Relaxed surfaces of K4Zn7Sb10Sn6 (R3m)

Miller indices refer to the conventional cell with roughly a = 16.7 Å, c = 10.1 Å. A slab's termination, or an adsorbate's site, needn't be the most stable one. Unless it was free, the lattice is the bulk crystal's, which may come from another functional.

A (11-20) slab (8 K, 20 Sb, 12 Sn and 14 Zn atoms), relaxed in r2SCAN with the first 22 atoms held:
54
Lattice="10.0914 0 0 3.3638 9.626 0 0 0 30.7678" pbc="T T F"
Sb 4.315 4.299 12.296
Sb 7.987 6.951 12.413
K 8.125 3.052 13.065
Sb 4.315 1.762 13.761
Sn 10.414 6.146 13.807
Zn 1.661 1.322 14.001
Sn 5.835 6.028 14.012
Zn 11.752 8.39 14.151
Sb 4.315 8.378 14.651
Sb 7.987 0.537 16.116
Sn 10.414 2.147 16.116
Sn 5.835 2.383 16.116
K 2.966 4.813 16.116
Zn 6.736 4.813 16.116
Sb 9.348 4.813 16.116
K 8.125 8.336 16.116
Sb 4.315 8.378 17.581
Zn 11.752 8.39 18.082
Zn 1.661 1.322 18.231
Sn 5.835 6.028 18.221
Sn 10.414 6.146 18.425
Sb 4.315 1.762 18.471
Sb 2.765 0.193 7.543
Sn 12.358 7.097 7.5
K 6.388 0.092 8.01
K 1.335 3.61 8.03
Zn 3.611 9.297 8.046
Sb 4.595 5.641 8.22
Sn 6.837 7.208 8.402
Sb 7.748 3.513 8.945
Zn 5.235 3.561 9.809
Sn 9.204 1.263 9.907
Zn 8.565 5.816 10.015
Sn 3.672 1.36 10.053
Sb 11.109 6.659 10.116
K 4.41 7.992 11.134
Sb 1.279 2.183 11.498
Sb 11.02 9.17 11.639
Zn 8.369 9.546 11.846
Zn 1.686 4.79 11.995
K 8.187 2.922 19.176
Sb 4.101 4.352 19.815
Sb 7.972 7.023 19.779
Zn 8.645 9.508 20.241
Zn 11.552 4.784 20.386
Sb 11.213 9.163 20.64
Sb 1.172 2.152 20.812
K 4.634 8.038 21.381
Sn 3.801 1.564 21.701
Zn 5.665 3.504 21.816
Zn 9.11 5.631 21.765
Sb 11.43 6.75 22.231
Sn 9.206 1.17 22.708
Sb 7.857 3.723 22.998

A (11-20) slab (8 K, 20 Sb, 12 Sn and 14 Zn atoms), relaxed in r2SCAN:
54
Lattice="10.0914 0 0 3.3638 9.626 0 0 0 32.058" pbc="T T F"
Sb 1.219 1.628 7.724
Sb 11.095 8.939 7.958
Zn 5.421 0.159 8.614
K 4.643 7.72 8.727
Sb 11.155 6.422 9.373
Sn 3.426 1.553 9.456
Sn 9.296 1.131 9.593
Zn 8.699 5.977 10.183
Zn 4.97 3.456 10.42
Sb 7.669 3.463 10.385
Zn 10.06 0.039 11.809
Sb 2.597 0.098 11.822
K 1.272 3.565 11.762
Sn 6.997 7.068 11.84
Sn 12.448 7.249 11.819
K 6.363 0.034 12.026
Sb 4.584 5.499 12.022
Sb 7.683 3.6 13.304
Zn 5.044 3.617 13.885
Zn 8.381 6.193 13.941
Sn 9.214 1.248 13.951
Sn 3.663 1.39 14.159
Sb 11.018 6.607 14.217
K 4.709 7.931 14.939
Sb 1.244 2.18 15.579
Sb 11.03 9.155 15.659
Zn 8.367 9.583 15.927
Zn 11.731 4.77 16.131
Sb 4.302 4.342 16.399
Sb 7.971 6.993 16.479
K 8.073 3.118 17.119
Sb 4.29 1.794 17.841
Sn 10.391 6.203 17.899
Zn 1.653 1.38 18.117
Sn 5.85 6.062 18.107
Zn 11.772 8.43 18.173
Sb 4.319 8.413 18.754
Sb 7.947 0.686 20.036
K 2.999 4.847 20.032
Sn 10.36 2.255 20.218
Sn 5.721 2.436 20.239
Zn 6.696 4.852 20.249
Sb 9.325 4.911 20.236
K 7.999 8.378 20.296
Zn 11.697 8.269 21.638
Sb 4.306 8.276 21.673
Zn 1.971 1.164 21.875
Sn 5.932 5.944 22.465
Sn 10.154 6.366 22.602
Sb 4.428 1.609 22.685
K 8.007 2.907 23.331
Zn 2.057 4.972 23.444
Sb 4.368 4.126 24.1
Sb 7.947 6.441 24.334

A (40-41) slab (16 K, 40 Sb, 24 Sn and 28 Zn atoms), relaxed in r2SCAN with the first 51 atoms held:
108
Lattice="16.544 0 0 8.1427 14.4014 0 0 0 29.9627" pbc="T T F"
Sn 18.619 8.425 12.02
Sn 16.498 12.061 12.02
Sb 14.348 8.37 12.059
Zn 14.424 3.69 12.787
Zn 10.312 10.74 12.787
Zn 22.632 10.927 12.838
Zn 20.65 14.323 12.838
Zn 4.236 0.022 12.98
Zn 2.104 3.676 12.98
Sn 4.499 2.624 13.306
Sb 12.009 2.583 13.279
K 11.331 6.61 13.308
Sb 8.159 9.183 13.279
K 8.16 1.228 13.387
K 5.085 6.499 13.387
Sb 17.943 6.18 13.614
Sb 14.211 12.578 13.614
Sn 15.033 6.097 13.673
Sn 12.706 10.085 13.673
Sb 20.217 10.098 13.72
Sb 18.74 12.628 13.72
Sb 16.496 2.699 14.288
Sb 10.468 13.032 14.288
Sb 22.483 13.116 14.372
Zn 8.265 4.822 14.578
K 16.367 9.548 14.964
Sn 0.084 0.049 15.385
Sn 10.412 3.637 15.418
Sn 8.291 7.273 15.418
Sb 6.141 3.582 15.458
Zn 18.648 5.952 16.186
Zn 14.424 6.139 16.236
Zn 12.443 9.535 16.236
Zn 14.36 13.304 16.186
Zn 20.715 9.636 16.379
Zn 18.584 13.29 16.379
K 3.124 1.822 16.707
Sb 16.496 4.395 16.677
Sb 11.945 12.197 16.677
Sn 20.978 12.238 16.705
K 13.422 1.711 16.786
K 8.095 10.842 16.786
Sb 9.736 1.392 17.012
Sb 6.003 7.79 17.012
Sn 6.825 1.309 17.072
Sn 4.499 5.297 17.072
Sb 12.009 5.31 17.119
Sb 10.533 7.841 17.119
Sb 18.805 8.244 17.687
Sb 16.431 12.312 17.687
Sb 14.275 8.328 17.77
Zn 24.439 14.257 8.274
Sn 16.59 2.506 8.399
Sb 22.204 12.953 8.388
Sn 10.346 13.208 8.399
Sn 12.996 7.581 9.569
Sb 20.114 7.428 9.782
Sb 16.366 13.853 9.782
K 19.482 11.365 9.928
K 16.436 5.951 10.028
K 13.269 11.378 10.028
Zn 10.34 0.933 10.098
Zn 5.901 8.542 10.098
Sn 12.905 0.402 10.228
Zn 6.173 0.983 10.224
Sb 14.425 2.876 10.238
Zn 3.894 4.89 10.224
Zn 12.708 5.005 10.176
Zn 10.611 8.599 10.176
Sn 6.702 11.036 10.228
Sb 9.603 11.142 10.238
Sb 3.594 0.439 10.356
Sb 2.151 2.913 10.356
Sb 10.572 3.48 10.933
Sb 8.233 7.49 10.933
Sb 6.027 3.516 10.963
Zn 16.456 9.6 11.431
K 24.588 14.344 11.618
Sn 8.3 4.842 12.008
Zn 0.006 0.004 17.963
K 8.399 4.899 18.047
Sn 16.58 2.45 18.775
Sn 10.293 13.227 18.775
Sb 22.6 13.184 18.929
Sn 16.558 9.659 19.007
Zn 6.146 1.027 19.707
Zn 3.92 4.845 19.707
Zn 9.724 1.336 19.76
Sn 12.493 7.288 19.845
Zn 5.949 7.807 19.76
Zn 12.284 4.653 19.86
Zn 10.096 8.403 19.86
K 16.555 6.058 19.95
K 19.447 11.344 19.963
K 13.421 11.429 19.95
Sn 12.563 0.666 20.149
Sn 6.763 10.608 20.149
Sb 19.931 7.417 20.203
Sb 16.266 13.699 20.203
Sb 14.238 2.886 20.37
Sb 9.52 10.974 20.37
Sb 3.676 0.454 20.546
Sb 2.205 2.977 20.546
Sb 5.998 3.499 20.532
Sb 10.543 3.301 21.339
Sb 8.062 7.553 21.339
Sn 8.245 4.81 21.375
K 0.243 0.142 21.682

A (40-41) slab (16 K, 40 Sb, 24 Sn and 28 Zn atoms), relaxed in r2SCAN with the first 51 atoms held:
108
Lattice="16.544 0 0 8.1427 14.4014 0 0 0 29.9627" pbc="T T F"
Sn 18.619 8.425 12.02
Sn 16.498 12.061 12.02
Sb 14.348 8.37 12.059
Zn 14.424 3.69 12.787
Zn 10.312 10.74 12.787
Zn 22.632 10.927 12.838
Zn 20.65 14.323 12.838
Zn 4.236 0.022 12.98
Zn 2.104 3.676 12.98
Sn 4.499 2.624 13.306
Sb 12.009 2.583 13.279
K 11.331 6.61 13.308
Sb 8.159 9.183 13.279
K 8.16 1.228 13.387
K 5.085 6.499 13.387
Sb 17.943 6.18 13.614
Sb 14.211 12.578 13.614
Sn 15.033 6.097 13.673
Sn 12.706 10.085 13.673
Sb 20.217 10.098 13.72
Sb 18.74 12.628 13.72
Sb 16.496 2.699 14.288
Sb 10.468 13.032 14.288
Sb 22.483 13.116 14.372
Zn 8.265 4.822 14.578
K 16.367 9.548 14.964
Sn 0.084 0.049 15.385
Sn 10.412 3.637 15.418
Sn 8.291 7.273 15.418
Sb 6.141 3.582 15.458
Zn 18.648 5.952 16.186
Zn 14.424 6.139 16.236
Zn 12.443 9.535 16.236
Zn 14.36 13.304 16.186
Zn 20.715 9.636 16.379
Zn 18.584 13.29 16.379
K 3.124 1.822 16.707
Sb 16.496 4.395 16.677
Sb 11.945 12.197 16.677
Sn 20.978 12.238 16.705
K 13.422 1.711 16.786
K 8.095 10.842 16.786
Sb 9.736 1.392 17.012
Sb 6.003 7.79 17.012
Sn 6.825 1.309 17.072
Sn 4.499 5.297 17.072
Sb 12.009 5.31 17.119
Sb 10.533 7.841 17.119
Sb 18.805 8.244 17.687
Sb 16.431 12.312 17.687
Sb 14.275 8.328 17.77
Zn 24.512 14.3 8.271
Sn 16.594 2.559 8.381
Sb 22.265 12.989 8.418
Sn 10.395 13.185 8.381
Sn 12.964 7.562 9.607
Sb 20.123 7.428 9.791
Sb 16.37 13.861 9.791
K 19.503 11.377 9.909
K 16.443 5.959 10.008
K 13.281 11.38 10.008
Zn 10.343 0.935 10.107
Zn 5.905 8.544 10.107
Sn 12.909 0.415 10.234
Zn 6.163 0.978 10.227
Sb 14.43 2.878 10.237
Zn 3.885 4.883 10.227
Zn 12.724 4.984 10.184
Zn 10.601 8.623 10.184
Sn 6.715 11.033 10.234
Sb 9.608 11.144 10.237
Sb 3.591 0.43 10.359
Sb 2.141 2.914 10.359
Sb 10.573 3.483 10.936
Sb 8.236 7.49 10.936
Sb 6.025 3.515 10.96
Zn 16.457 9.601 11.427
K 24.599 14.35 11.602
Sn 8.295 4.839 12.008
Zn 24.68 14.397 17.967
K 8.394 4.897 18.066
Sn 16.575 2.447 18.776
Sn 10.288 13.224 18.776
Sb 22.588 13.177 18.939
Sn 16.558 9.66 19.006
Zn 6.158 1.027 19.702
Zn 3.925 4.855 19.702
Zn 9.727 1.331 19.766
Sn 12.487 7.285 19.833
Zn 5.947 7.812 19.766
Zn 12.272 4.639 19.851
Zn 10.078 8.399 19.851
K 16.57 6.056 19.955
K 19.446 11.344 19.972
K 13.427 11.443 19.955
Sn 12.556 0.69 20.138
Sn 6.781 10.59 20.138
Sb 19.929 7.425 20.208
Sb 16.273 13.694 20.208
Sb 14.248 2.9 20.386
Sb 9.537 10.976 20.386
Sb 3.679 0.46 20.533
Sb 2.211 2.977 20.533
Sb 5.997 3.498 20.551
Sb 10.545 3.301 21.346
Sb 8.064 7.554 21.346
Sn 8.233 4.803 21.403
K 0.243 0.142 21.687

A (10-10) slab (12 K, 30 Sb, 18 Sn and 21 Zn atoms), relaxed in r2SCAN with the first 34 atoms held:
81
Lattice="10.0914 0 0 0 16.6728 0 0 0 29.5276" pbc="T T F"
K 8.125 0 12.122
Sb 4.315 1.465 12.079
Zn 1.661 1.966 12.067
Zn 1.661 14.707 12.067
Sb 4.315 15.208 12.079
K 4.762 5.285 12.593
K 4.762 11.387 12.593
Sn 2.471 8.336 13.262
Sb 7.987 3.703 13.506
Sn 7.05 8.336 13.498
Sb 7.987 12.969 13.506
Sb 0.952 5.981 13.883
Sb 0.952 10.691 13.883
Sn 0.322 2.309 14.311
Zn 8.388 6.221 14.323
Zn 8.388 10.451 14.323
Sn 0.322 14.364 14.311
Sn 5.835 2.105 14.429
Sn 5.835 14.568 14.429
Sb 4.624 8.336 15.108
K 2.966 0 15.645
Zn 6.736 0 15.645
Sb 9.348 0 15.645
Zn 1.661 4.081 15.731
Zn 1.661 12.592 15.731
Sb 4.315 3.82 16.158
Sb 4.315 12.853 16.158
Zn 5.024 6.371 16.88
Sb 7.679 6.871 16.892
K 1.398 8.336 16.935
Sb 7.679 9.801 16.892
Zn 5.024 10.302 16.88
K 8.125 3.051 17.406
K 8.125 13.622 17.406
Sn 9.386 0 8.058
K 1.333 3.012 8.14
K 1.333 13.661 8.14
Sb 7.91 2.273 9.015
Sb 4.746 4.696 8.989
Sb 4.746 11.977 8.989
Sb 7.91 14.399 9.015
Sn 3.95 0 9.144
Sn 2.383 6.268 9.327
Sn 2.383 10.404 9.327
Zn 5.373 2.21 9.587
Zn 5.373 14.463 9.587
Sn 7.133 5.802 9.785
Sn 7.133 10.871 9.785
Sb 1.284 0 10.237
Zn 3.351 8.336 10.724
Sb 6.013 8.336 10.759
Zn 8.794 3.755 10.948
Zn 8.794 12.918 10.948
K 9.777 8.336 10.957
Sb 1.194 4.565 11.376
Sb 1.194 12.108 11.376
Sn 5.866 0 18.069
Sb 1.23 4.609 18.314
Sb 1.23 12.064 18.314
Sn 0.23 0 18.435
Sb 4.199 2.276 18.594
Sb 4.199 14.397 18.594
Sn 3.573 6.108 19.104
Sn 3.573 10.565 19.104
Zn 1.601 2.169 19.315
Sn 9.162 6.155 19.312
Sn 9.162 10.518 19.312
Zn 1.601 14.504 19.315
Zn 5.379 4.333 19.85
Zn 5.379 12.34 19.85
Sb 7.867 0 20.051
Zn 0.269 8.336 20.149
K 6.38 8.336 20.464
Sb 2.788 8.336 20.712
Zn 8.948 2.255 21.003
Zn 8.948 14.418 21.003
Sb 7.643 4.517 21.058
Sb 7.643 12.156 21.058
K 4.411 0 21.647
Sb 1.183 1.441 21.849
Sb 1.183 15.232 21.849

A (21-31) slab (12 K, 30 Sb, 18 Sn and 21 Zn atoms), relaxed in r2SCAN with the first 34 atoms held:
81
Lattice="10.1969 0 0 0.1049 16.5437 0 0 0 29.6414" pbc="T T F"
K 1.346 13.476 12.149
K 1.202 3.179 12.261
Sb 1 6.867 12.58
Zn 8.596 10.402 12.631
K 4.636 8.419 12.731
Sn 0.959 9.777 12.664
Zn 8.621 6.178 12.818
Sn 7.722 3.789 13.476
Sb 7.732 12.823 13.463
Zn 10.194 0.007 13.942
Zn 5.072 12.341 13.935
Sn 2.694 16.508 13.918
K 6.41 0.136 14.017
Zn 5.162 4.068 14.036
Sb 8.149 8.333 14.377
Zn 1.638 6.157 15.082
Zn 1.858 10.38 15.067
Sn 9.449 14.409 15.129
Sb 9.332 2.137 15.185
Sb 3.621 2.246 15.248
Sb 3.781 14.259 15.332
Sb 4.298 5.984 15.733
Sb 4.434 10.513 15.784
Sn 1.301 3.765 16.135
Sb 0.347 8.318 16.064
Sb 1.386 12.798 16.176
Sn 6.015 8.215 16.294
K 8.109 5.161 16.949
K 8.07 11.408 17.061
Zn 5.162 2.087 17.432
Sb 7.868 15.095 17.381
K 1.202 0.104 17.531
Sn 7.722 1.462 17.464
Zn 5.292 14.406 17.618
Sb 4.741 15.042 7.43
K 7.686 0.1 8.139
Sn 4.198 1.21 8.147
Zn 2.467 14.233 8.384
Zn 1.843 2.307 8.508
Sb 0.722 4.617 8.541
Sn 6.341 8.231 8.629
Sn 0.931 12.15 8.693
Zn 3.819 8.26 9.329
K 9.842 8.328 9.361
Sb 1.305 16.453 9.572
Zn 8.77 12.081 9.823
Zn 8.719 4.391 9.894
Zn 5.011 14.413 10.036
Sn 2.508 6.105 10.222
Zn 5.246 2.235 10.302
Sb 2.54 10.436 10.298
Sb 6.912 10.369 10.512
Sb 6.926 6.174 10.635
Sb 7.759 2.209 11.045
Sb 7.646 14.257 10.951
Sb 3.642 0.034 11.172
Sn 4.701 12.08 11.288
Sb 4.627 4.556 11.405
Sn 9.416 16.432 11.528
Sb 4.327 4.532 18.265
Sn 4.412 11.997 18.284
Zn 1.679 4.049 18.758
Sn 9.406 8.237 18.777
K 3.079 8.349 18.753
Zn 6.778 8.338 18.826
Zn 1.852 12.459 18.876
Sb 4.871 0.032 19.224
Zn 8.682 1.795 20.022
Sb 0.32 10.542 20.049
Zn 8.691 14.788 20.042
Sb 0.319 5.965 20.141
Sn 5.976 6.14 20.053
Sb 5.964 10.455 20.147
Sb 8.171 4.438 20.274
Sn 8.262 12.105 20.404
Sb 1.036 2.301 20.682
Sb 1.037 14.177 20.75
Sn 2.489 16.496 20.659
Sb 7.03 0.055 21.183
K 4.8 13.649 21.448
K 4.743 2.903 21.494

A (01-12) slab (12 K, 30 Sb, 18 Sn and 21 Zn atoms), relaxed in r2SCAN with the first 27 atoms held:
81
Lattice="10.1969 0 0 0 16.6728 0 0 0 29.259" pbc="T T F"
K 7.965 5.285 12.543
K 7.965 11.387 12.543
Sb 5.898 8.336 13.117
Sb 0.187 8.336 13.243
Sb 1.281 3.82 13.298
Sb 1.281 12.853 13.298
Sn 4.289 6.027 13.683
Sn 4.289 10.645 13.683
Sb 3.676 2.355 14.135
Sb 3.676 14.318 14.135
Sn 9.344 2.105 14.162
Zn 1.729 6.371 14.206
Zn 1.729 10.302 14.206
Sn 9.344 14.568 14.162
Sn 8.064 8.336 15.002
Sn 2.589 0 15.365
Zn 10.194 0 15.414
Zn 5.187 4.256 15.414
Zn 5.187 12.417 15.414
K 6.41 0 15.563
Sb 7.763 3.703 15.89
Sb 7.763 12.969 15.89
Zn 8.401 6.221 16.537
Zn 8.401 10.451 16.537
K 4.675 8.336 16.618
Sb 0.864 6.871 16.716
Sb 0.864 9.801 16.716
K 4.725 2.896 7.999
K 4.725 13.777 7.999
Sb 6.782 0 8.125
Sb 2.44 0 8.275
Sb 8.175 4.399 9.195
Sb 0.302 5.968 9.161
Sb 0.302 10.705 9.161
Sb 8.175 12.274 9.195
Sn 0.8 2.047 9.304
Sn 0.8 14.626 9.304
Zn 8.426 1.613 9.39
Sn 6.035 6.163 9.355
Sn 6.035 10.51 9.355
Zn 8.426 15.06 9.39
Sn 4.699 0 10.151
Sn 9.432 8.336 10.505
Zn 1.73 4.17 10.617
Zn 6.797 8.336 10.612
Zn 1.73 12.503 10.617
K 3.005 8.336 10.849
Sb 4.324 4.649 11.097
Sb 4.324 12.023 11.097
Zn 4.909 2.107 11.754
Zn 4.909 14.566 11.754
Sb 7.578 1.456 11.978
Sb 7.578 15.217 11.978
K 1.554 0 12.118
K 1.271 3.075 17.155
K 1.271 13.598 17.155
Sb 9.364 0 17.906
Sb 3.633 0 17.998
Sb 4.667 4.493 18.046
Sb 4.667 12.18 18.046
Sn 7.598 2.258 18.404
Sn 7.598 14.415 18.404
Sb 6.947 6.141 18.823
Sb 6.947 10.532 18.823
Sn 2.537 6.168 19.02
Sn 2.537 10.505 19.02
Zn 5.025 2.018 19.188
Zn 5.025 14.655 19.188
Zn 8.799 4.334 19.497
Zn 8.799 12.339 19.497
Sn 1.364 0 19.808
Zn 3.784 8.336 19.959
K 9.897 8.336 20.164
Sn 6.313 8.336 20.646
Sb 0.903 4.544 20.675
Sb 0.903 12.129 20.675
Zn 2.266 2.341 20.796
Zn 2.266 14.332 20.796
K 7.702 0 21.328
Sb 4.515 1.456 21.739
Sb 4.515 15.217 21.739

A (0001) slab (16 K, 40 Sb, 24 Sn and 28 Zn atoms), relaxed in r2SCAN with the first 51 atoms held:
108
Lattice="16.6728 0 0 8.3364 14.4391 0 0 0 29.7666" pbc="T T F"
Sn 6.027 3.48 12.209
Sn 10.645 3.48 12.209
Sn 8.336 7.479 12.209
Sb 3.82 0.514 12.838
Sb 12.853 0.514 12.838
Sb 2.355 3.051 12.838
Sb 14.318 3.051 12.838
Sb 6.871 10.874 12.838
Sb 9.801 10.874 12.838
Sb 12.969 7.488 13.147
Sb 20.376 7.488 13.147
Sb 16.673 13.902 13.147
K 16.673 6.103 13.285
K 13.622 11.388 13.285
K 19.724 11.388 13.285
Zn 6.371 1.236 13.547
Zn 10.302 1.236 13.547
Zn 4.256 4.899 13.547
Zn 12.417 4.899 13.547
Zn 6.221 8.304 13.547
Zn 10.451 8.304 13.547
Sn 16.673 2.43 14.358
Sn 10.441 13.224 14.358
Sn 22.905 13.224 14.358
Sb 16.673 9.626 14.508
K 8.336 4.813 14.853
Zn 0 0 15.259
Sn 14.364 8.293 15.573
Sn 18.982 8.293 15.573
Sn 16.673 12.292 15.573
Sb 6.871 1.248 16.202
Sb 9.801 1.248 16.202
Sb 4.516 5.327 16.202
Sb 12.156 5.327 16.202
Sb 5.981 7.864 16.202
Sb 10.691 7.864 16.202
Sb 16.673 4.276 16.51
Sb 12.04 12.301 16.51
Sb 21.306 12.301 16.51
K 3.051 1.762 16.648
K 13.622 1.762 16.648
K 8.336 10.916 16.648
Zn 14.707 6.049 16.911
Zn 18.639 6.049 16.911
Zn 12.592 9.712 16.911
Zn 20.754 9.712 16.911
Zn 14.558 13.117 16.911
Zn 18.788 13.117 16.911
Sn 6.232 3.598 17.722
Sn 10.441 3.598 17.722
Sn 8.336 7.243 17.722
K 16.673 9.626 8.147
Sb 0 0 8.394
Sn 16.673 2.657 9.384
Sb 15.246 6.087 9.403
Sb 18.099 6.087 9.403
Sb 12.895 10.16 9.403
Sb 20.451 10.16 9.403
Sb 14.321 12.631 9.403
Sb 19.024 12.631 9.403
Sn 10.637 13.111 9.384
Sn 22.708 13.111 9.384
Sb 4.889 2.823 9.6
Sb 11.784 2.823 9.6
Sb 8.336 8.794 9.6
K 8.336 1.425 9.826
K 5.402 6.507 9.826
K 11.271 6.507 9.826
Zn 4.253 0.319 10.136
Zn 12.42 0.319 10.136
Zn 2.402 3.523 10.136
Zn 14.27 3.523 10.136
Zn 6.486 10.597 10.136
Zn 10.186 10.597 10.136
Sn 14.569 8.411 10.994
Sn 18.777 8.411 10.994
Sn 16.673 12.056 10.994
Sb 8.336 4.813 11.106
K 0 0 11.912
Zn 16.673 9.626 11.904
Sb 0 0 17.879
K 16.673 9.626 18.263
Zn 8.336 4.813 18.398
Sn 16.673 2.661 18.96
Sn 10.641 13.109 18.96
Sn 22.705 13.109 18.96
Zn 4.381 0.14 19.64
Zn 12.292 0.14 19.64
Zn 2.312 3.724 19.64
Zn 14.361 3.724 19.64
Sb 15.208 6.262 19.557
Sb 18.138 6.262 19.557
Sb 13.027 10.04 19.557
Sb 20.319 10.04 19.557
Zn 6.267 10.575 19.64
Zn 10.406 10.575 19.64
Sb 14.492 12.577 19.557
Sb 18.854 12.577 19.557
K 8.336 1.223 19.847
K 5.227 6.608 19.847
K 11.446 6.608 19.847
Sb 4.706 2.717 19.986
Sb 11.967 2.717 19.986
Sb 8.336 9.005 19.986
Sn 14.359 8.29 21.431
Sn 18.986 8.29 21.431
Sn 16.673 12.298 21.431
Zn 16.673 9.626 21.581

A (41-50) slab (16 K, 40 Sb, 24 Sn and 28 Zn atoms), relaxed in r2SCAN with the first 41 atoms held:
108
Lattice="10.0914 0 0 3.3638 25.4681 0 0 0 27.9723" pbc="T T F"
Sb 7.679 2.889 11.731
Sb 4.315 18.956 11.704
Sn 3.686 0.504 11.798
K 8.125 17.526 12.022
Sb 11.043 12.944 12.113
Zn 5.024 2.737 12.208
Zn 3.372 9.096 12.331
Sb 5.985 9.096 12.331
K 9.694 9.096 12.331
Zn 11.752 15.585 12.34
Sb 4.315 16.079 12.257
Sb 11.043 23.732 12.621
Sb 7.987 21.424 12.682
Zn 8.388 24.051 13.008
Zn 8.388 5.105 13.186
Sb 1.26 0.808 13.379
K 4.762 12.425 13.484
Sb 0.952 5.442 13.557
Sn 10.414 20.207 13.736
Sn 5.835 20.029 13.891
Sb 7.987 14.151 14.082
K 4.762 6.433 14.637
Sn 10.414 15.672 14.609
Zn 1.661 3.074 14.748
Sn 2.471 9.555 14.717
Sn 5.835 15.895 14.686
Zn 11.752 22.215 14.795
Sb 4.315 2.584 14.855
Sn 7.05 9.6 14.949
Sb 11.043 11.985 14.882
K 8.125 1.153 15.173
Sb 4.315 22.04 15.264
Zn 8.388 11.832 15.359
Sb 7.679 25.175 15.408
K 2.966 18.192 15.481
Zn 6.736 18.192 15.481
Sb 9.348 18.192 15.481
Zn 5.024 24.681 15.491
Sb 7.987 5.052 15.833
Sb 11.043 7.36 15.772
Zn 8.388 7.679 16.158
Sn 12.385 22.949 7.912
Sb 4.65 21.372 8.226
Sb 11.07 9.855 8.423
K 11.705 13.849 8.53
Sb 7.876 19.146 8.605
K 4.613 8.155 8.844
Sb 8.311 3.401 8.906
Sb 0.957 7.001 8.879
Sb 4.636 11.669 8.893
Zn 5.396 14.187 8.93
Sn 9.084 16.738 8.862
Sn 6.842 22.819 8.941
Sb 2.818 0.102 9.034
Sb 8.074 14.134 8.966
Zn 3.621 24.904 9.115
Sn 4.242 16.529 9.211
Zn 5.327 18.96 9.182
Zn 6.001 4.298 9.298
Zn 8.797 10.65 9.292
K 9.798 25.181 9.252
Zn 8.712 5.991 9.558
Sb 11.579 17.127 10.14
Zn 8.711 21.234 10.056
Sb 11.23 21.847 10.363
K 1.479 3.14 10.507
Sn 2.498 10.922 10.655
Sn 6.797 11.362 10.735
Sb 4.508 5.118 11.185
Sn 2.269 6.89 11.432
Sn 9.223 0.422 11.482
Sn 7.016 6.598 11.483
Zn 8.394 13.404 11.551
Zn 11.78 19.485 11.557
K 4.466 22.798 11.757
Zn 11.763 14.188 16.341
K 8.114 21.592 16.304
Sb 4.627 10.051 16.563
Sb 4.344 14.492 16.661
Sn 10.324 3.695 16.923
Sn 5.817 3.658 17.081
Sb 11.327 23.346 17.177
Zn 2.05 5.541 17.436
K 8.12 15.303 17.693
Sn 3.646 24.841 17.767
Zn 5.638 7.993 17.911
Sn 5.952 18.652 17.93
Sb 4.19 20.905 17.921
Zn 11.654 20.864 17.924
Sb 7.739 11.678 18.004
Sn 8.988 24.713 18.031
Zn 5.076 12.308 18.147
K 1.356 10.182 18.209
Sn 10.161 18.769 18.232
K 2.946 1.79 18.322
Zn 6.904 1.589 18.394
Sb 4.418 5.715 18.505
Sb 8.025 8.872 18.653
Zn 11.528 16.539 18.694
Sb 4.132 16.37 18.794
Zn 5.295 23.13 18.901
Sb 9.441 1.827 18.956
Sb 11.317 13.849 18.985
K 8.067 5.464 19.429
Sb 7.924 19.793 19.736
Sb 7.705 22.753 19.806
Sn 3.886 13.681 20.25
Sn 9.316 12.315 20.309
